Relaxed structures: In0.5Al0.1875Ga0.3125As/Al0.125Ga0.875As0.0625Sb0.9375 on InP(001)

Each layer is strained to the substrate's lattice, and an alloy is one quasirandom cell.

A superlattice of the two layers (Al6As26Ga28In14Sb22), relaxed in r2SCAN:
96
Lattice="8.3226 0 0 0 8.3226 0 0 0 36.3697" pbc="T T T"
Ga 4.154 4.182 0.648
In 0.003 4.178 0.697
In 8.291 8.301 0.748
In 4.185 8.305 0.754
As 2.199 4.164 2.119
As 6.122 4.256 2.154
As 2.075 0.004 2.265
As 6.24 8.228 2.354
In 6.203 2.137 3.731
Al 6.203 6.188 3.703
In 2.126 2.128 3.754
In 2.121 6.2 3.752
As 8.205 6.121 5.127
As 4.282 6.233 5.244
As 8.32 2.193 5.251
As 4.172 2.081 5.368
Ga 8.284 4.195 6.641
In 8.285 8.284 6.637
Ga 4.194 4.191 6.653
Ga 4.204 8.286 6.659
As 2.078 4.27 7.947
As 6.238 4.17 8.056
As 2.188 8.215 8.052
As 6.138 0.003 8.164
Al 2.118 6.204 9.448
In 2.115 2.119 9.457
Ga 6.202 2.125 9.461
Al 6.212 6.212 9.456
As 0 6.233 10.718
As 8.209 2.085 10.845
As 4.17 6.121 10.847
As 4.273 2.193 10.97
In 8.274 8.278 12.342
Ga 4.214 4.2 12.395
In 8.272 4.202 12.367
In 4.202 8.281 12.351
As 2.074 0 13.832
As 2.173 4.167 13.755
As 6.152 4.279 13.937
As 6.241 8.199 13.975
In 2.099 2.105 15.349
In 6.227 2.075 15.392
In 2.096 6.223 15.36
Al 6.224 6.245 15.435
As 0.021 2.079 16.929
As 8.252 6.246 16.857
As 4.23 6.261 16.888
As 4.142 2.064 16.962
Ga 4.17 4.179 18.234
Ga 8.311 4.18 18.225
Ga 0.067 8.31 18.281
Ga 4.094 8.308 18.312
As 2.074 8.307 19.745
Sb 2.079 4.182 19.767
Sb 6.241 4.161 19.802
Sb 6.249 8.322 19.805
Ga 2.082 1.986 21.214
Ga 2.081 6.344 21.244
Ga 6.241 2.081 21.355
Ga 6.241 6.24 21.355
Sb 0.035 2.069 22.855
Sb 4.127 2.061 22.865
Sb 0.029 6.255 22.862
Sb 4.133 6.263 22.871
Ga 0.027 4.162 24.421
Ga 4.136 4.162 24.425
Al 0.005 0 24.453
Ga 4.152 0 24.458
Sb 2.084 0 26.034
Sb 2.079 4.16 26.024
Sb 6.246 4.165 25.997
Sb 6.236 8.318 26.015
Ga 2.08 2.082 27.592
Al 6.243 2.07 27.603
Ga 2.08 6.239 27.59
Ga 6.243 6.251 27.6
Sb 0.02 2.049 29.182
Sb 4.142 2.062 29.169
Sb 0.015 6.268 29.175
Sb 4.147 6.256 29.163
Ga 0.007 4.159 30.695
Ga 4.156 4.159 30.694
Ga 0.097 8.321 30.818
Ga 4.064 8.321 30.774
Sb 6.24 4.157 32.243
As 2.104 0.008 32.274
Sb 6.22 0.001 32.269
Sb 2.085 4.155 32.254
Ga 2.104 6.329 33.721
Ga 2.106 1.996 33.763
Ga 6.223 2.089 33.821
Ga 6.221 6.231 33.811
Sb 0.009 2.054 35.315
Sb 0.024 6.265 35.277
Sb 4.159 2.129 35.397
Sb 4.139 6.198 35.359
